Relaxed surfaces of InCd3Cr8S15As (Pm)

Miller indices refer to the conventional cell with roughly a = 7.3 Å, b = 7.3 Å, c = 10.3 Å, beta = 90.1°. A slab's termination, or an adsorbate's site, needn't be the most stable one. Unless it was free, the lattice is the bulk crystal's, which may come from another functional.

A (001) slab (1 As, 3 Cd, 8 Cr, 1 In and 15 S atoms, net moment 24 μB), relaxed in r2SCAN with the first 14 atoms held:
28
Lattice="7.2902 0 0 0 7.307 0 0 0 23.5673" pbc="T T F"
Cd 3.645 3.672 9.782
S 1.602 0.015 10.883
S 5.689 0.015 10.883
Cr 0 5.499 11.013
Cr 0 1.836 11.058
S 1.597 3.662 11.225
S 5.693 3.662 11.225
Cd 3.645 7.288 12.332
S 0 2.078 13.512
As 0 5.279 13.487
Cr 1.866 3.646 13.654
Cr 5.425 3.646 13.654
S 3.645 1.984 13.818
S 3.645 5.254 13.798
S 0 6.14 7.85
S 3.645 1.643 8.265
Cd 0 3.884 8.279
S 3.645 5.801 8.315
Cr 1.94 0.084 8.591
Cr 5.351 0.084 8.591
S 0 1.6 8.602
In 0 0.024 15.134
Cr 3.645 1.893 16.074
S 2.041 3.685 16.056
S 5.249 3.685 16.056
Cr 3.645 5.477 16.061
S 2.114 0.044 16.435
S 5.176 0.044 16.435

A (100) slab (2 As, 6 Cd, 16 Cr, 2 In and 30 S atoms, net moment 48 μB), relaxed in r2SCAN with the first 28 atoms held:
56
Lattice="7.2902 0 0 0 10.3178 0 0 0 27.4267" pbc="T T F"
S 2.034 1.436 10.828
S 5.256 1.436 10.828
Cr 1.82 3.862 10.841
Cr 5.471 3.862 10.841
In 0 10.297 10.848
S 1.602 6.26 10.856
S 5.689 6.26 10.856
Cd 3.645 7.708 10.893
S 3.645 3.688 12.448
S 0 3.945 12.433
Cr 3.645 1.262 12.694
Cr 0 6.386 12.679
As 0 8.859 12.904
S 3.645 9.171 12.93
S 2.058 1.124 14.509
S 5.232 1.124 14.509
Cd 0 2.559 14.497
Cd 3.645 5.151 14.503
S 1.597 6.594 14.516
S 5.693 6.594 14.516
Cr 1.866 9.023 14.537
Cr 5.425 9.023 14.537
S 0 8.878 16.105
S 3.645 9.183 16.2
Cr 3.645 1.269 16.312
Cr 0 6.423 16.342
S 3.645 3.691 16.547
S 0 4.008 16.544
S 2.087 1.022 7.112
S 5.203 1.022 7.112
S 1.566 6.722 7.143
S 5.724 6.722 7.143
Cr 1.866 9.024 7.464
Cr 5.424 9.024 7.464
Cd 0 2.076 7.716
Cd 3.645 5.674 7.77
S 0 8.874 8.818
Cr 3.645 1.284 8.925
S 3.645 9.21 8.893
Cr 0 6.445 8.97
S 3.645 3.696 9.227
S 0 4.031 9.221
S 1.783 6.303 18.002
S 5.507 6.303 18.002
S 1.92 1.407 18.099
S 5.371 1.407 18.099
Cr 1.816 3.867 18.188
Cr 5.474 3.867 18.188
Cd 3.645 8.08 18.517
In 0 9.936 18.453
Cr 0 6.351 19.386
Cr 3.645 1.315 19.629
S 3.645 3.671 19.759
S 0 4.106 19.816
S 3.645 9.575 20.438
As 0 8.386 20.577

A (100) slab (2 As, 6 Cd, 16 Cr, 2 In and 30 S atoms, net moment 48 μB), relaxed in r2SCAN with the first 28 atoms held:
56
Lattice="7.2902 0 0 0 10.3178 0 0 0 27.4267" pbc="T T F"
S 2.034 1.436 10.828
S 5.256 1.436 10.828
Cr 1.82 3.862 10.841
Cr 5.471 3.862 10.841
In 0 10.297 10.848
S 1.602 6.26 10.856
S 5.689 6.26 10.856
Cd 3.645 7.708 10.893
S 3.645 3.688 12.448
S 0 3.945 12.433
Cr 3.645 1.262 12.694
Cr 0 6.386 12.679
As 0 8.859 12.904
S 3.645 9.171 12.93
S 2.058 1.124 14.509
S 5.232 1.124 14.509
Cd 0 2.559 14.497
Cd 3.645 5.151 14.503
S 1.597 6.594 14.516
S 5.693 6.594 14.516
Cr 1.866 9.023 14.537
Cr 5.425 9.023 14.537
S 0 8.878 16.105
S 3.645 9.183 16.2
Cr 3.645 1.269 16.312
Cr 0 6.423 16.342
S 3.645 3.691 16.547
S 0 4.008 16.544
S 2.085 1.019 7.113
S 5.205 1.019 7.113
S 1.567 6.723 7.142
S 5.724 6.723 7.142
Cr 1.863 9.024 7.466
Cr 5.427 9.024 7.466
Cd 0 2.079 7.716
Cd 3.645 5.672 7.771
S 0 8.872 8.816
Cr 3.645 1.284 8.928
S 3.645 9.21 8.89
Cr 0 6.444 8.972
S 3.645 3.695 9.226
S 0 4.032 9.219
S 1.939 1.405 18.066
S 5.351 1.405 18.066
S 1.69 6.288 18.09
S 5.601 6.288 18.09
Cr 1.822 3.863 18.174
Cr 5.468 3.863 18.174
In 0 10.001 18.421
Cd 3.645 8.01 18.488
Cr 3.645 1.301 19.615
Cr 0 6.255 19.621
S 3.645 3.657 19.757
S 0 3.934 19.804
S 3.645 9.545 20.393
As 0 8.506 20.513

A (010) slab (2 As, 6 Cd, 16 Cr, 2 In and 30 S atoms, net moment 48 μB), relaxed in r2SCAN with the first 28 atoms held:
56
Lattice="7.307 0 0 0.0213 10.3178 0 0 0 27.3737" pbc="T T F"
In 7.298 0.006 10.835
As 2.05 1.439 10.835
S 5.251 1.414 10.835
Cr 1.829 3.913 10.835
Cr 5.493 3.868 10.835
S 5.699 6.283 10.835
S 1.588 6.355 10.835
Cd 3.655 7.736 10.835
S 3.666 3.701 12.432
S 7.313 4.043 12.437
Cr 3.682 1.272 12.701
Cr 7.303 6.44 12.655
S 7.296 8.867 12.87
S 3.671 9.171 12.894
S 2.074 1.128 14.48
S 5.345 1.109 14.48
Cd 0.041 2.594 14.48
Cd 3.656 5.144 14.48
S 1.604 6.612 14.48
S 5.704 6.6 14.48
Cr 1.855 9.037 14.48
Cr 5.473 9.023 14.48
S 7.296 8.867 16.091
S 3.671 9.171 16.067
Cr 3.682 1.272 16.26
Cr 7.303 6.44 16.306
S 3.666 3.701 16.528
S 7.313 4.043 16.524
S 5.3 1.002 7.05
S 2.122 1.003 7.065
S 5.746 6.719 7.106
S 1.582 6.73 7.15
Cr 5.484 9.028 7.431
Cr 1.85 9.036 7.485
Cd 0.057 2.081 7.714
Cd 3.669 5.67 7.757
S 7.278 8.837 8.845
S 3.697 9.217 8.833
Cr 3.686 1.28 8.881
Cr 7.301 6.437 8.947
S 3.666 3.701 9.226
S 7.31 4.039 9.215
As 1.817 1.4 17.925
S 5.588 6.317 18.039
S 5.277 1.429 18.09
S 1.704 6.359 18.059
Cr 1.849 3.905 18.188
Cr 5.489 3.892 18.152
In 7.222 10.046 18.374
Cd 3.662 8.106 18.461
Cr 3.51 1.431 19.552
Cr 7.291 6.418 19.561
S 3.694 3.721 19.782
S 7.307 4.089 19.754
S 7.173 8.564 20.26
S 3.519 9.724 20.345

A (010) slab (4 As, 12 Cd, 32 Cr, 4 In and 60 S atoms, net moment 96 μB), relaxed in r2SCAN with the first 40 atoms held:
112
Lattice="7.307 0 0 0.0427 20.6356 0 0 0 28.9603" pbc="T T F"
S 7.296 8.867 12.446
S 3.671 9.171 12.422
S 7.317 19.184 12.446
S 3.692 19.489 12.422
Cr 3.682 1.272 12.615
Cr 3.704 11.59 12.615
Cr 7.303 6.44 12.661
Cr 7.325 16.758 12.661
S 3.666 3.701 12.883
S 7.313 4.043 12.879
S 3.687 14.019 12.883
S 7.335 14.361 12.879
In 7.298 0.006 14.48
As 2.05 1.439 14.48
S 5.251 1.414 14.48
Cr 1.829 3.913 14.48
Cr 5.493 3.868 14.48
S 5.699 6.283 14.48
S 1.588 6.355 14.48
Cd 3.655 7.736 14.48
In 7.319 10.323 14.48
S 5.272 11.732 14.48
As 2.071 11.757 14.48
Cr 1.85 14.231 14.48
Cr 5.514 14.186 14.48
S 5.721 16.601 14.48
S 1.61 16.673 14.48
Cd 3.677 18.054 14.48
S 3.666 3.701 16.077
S 7.313 4.043 16.082
S 3.687 14.019 16.077
S 7.335 14.361 16.082
Cr 3.682 1.272 16.346
Cr 7.303 6.44 16.3
Cr 3.704 11.59 16.346
Cr 7.325 16.758 16.3
S 7.296 8.867 16.515
S 3.671 9.171 16.539
S 7.317 19.184 16.515
S 3.692 19.489 16.539
As 2.224 1.662 6.843
S 5.275 1.509 7.175
S 1.659 6.031 7.185
S 5.786 6.115 7.158
Cr 5.542 3.844 7.553
In 0.137 0.585 7.783
Cd 3.717 7.205 7.805
Cr 1.972 3.878 7.876
S 3.688 13.716 8.632
S 0.055 14.677 8.638
Cr 3.667 1.233 8.988
S 7.312 3.986 9.002
Cr 0.051 6.477 8.976
S 3.848 3.677 9.066
S 0.036 8.882 9.167
S 3.661 9.214 9.215
S 7.337 19.191 9.2
S 3.671 19.459 9.166
Cr 3.693 11.665 9.338
Cr 0.043 16.709 9.355
Cd 0.048 13.167 10.575
Cd 3.684 15.19 10.587
S 2.082 1.106 10.802
S 5.296 1.069 10.79
S 1.607 6.629 10.843
S 5.751 6.637 10.805
Cr 1.806 9.041 10.809
Cr 5.539 9.035 10.787
S 5.42 11.46 10.842
Cr 1.923 19.341 10.811
Cr 5.444 19.327 10.795
S 2.002 11.469 10.889
S 1.725 16.912 10.913
S 5.643 16.899 10.889
Cd 0.012 2.449 11.027
Cd 3.689 5.32 11.047
Cd 0.034 12.767 17.934
Cd 3.71 15.638 17.913
S 1.703 6.594 18.047
S 5.399 1.142 18.119
S 1.981 1.152 18.071
S 5.622 6.581 18.071
Cr 1.902 9.023 18.15
S 1.628 16.947 18.117
Cr 5.422 9.01 18.165
S 2.103 11.424 18.158
S 5.317 11.387 18.171
S 5.772 16.955 18.155
Cr 1.828 19.359 18.151
Cr 5.56 19.353 18.174
Cd 0.027 2.85 18.385
Cd 3.663 4.872 18.373
Cr 3.672 1.347 19.623
Cr 0.021 6.392 19.605
S 3.682 19.532 19.746
S 7.316 8.874 19.76
S 3.649 9.141 19.794
S 0.057 19.2 19.793
S 3.869 13.994 19.894
Cr 3.688 11.551 19.973
S 7.334 14.304 19.959
Cr 0.072 16.795 19.984
S 3.667 3.398 20.329
S 0.034 4.359 20.323
Cr 1.993 14.196 21.084
In 0.158 10.903 21.177
Cd 3.739 17.523 21.155
Cr 5.563 14.161 21.407
S 5.297 11.826 21.785
S 1.68 16.348 21.775
S 5.807 16.433 21.802
As 2.245 11.98 22.117
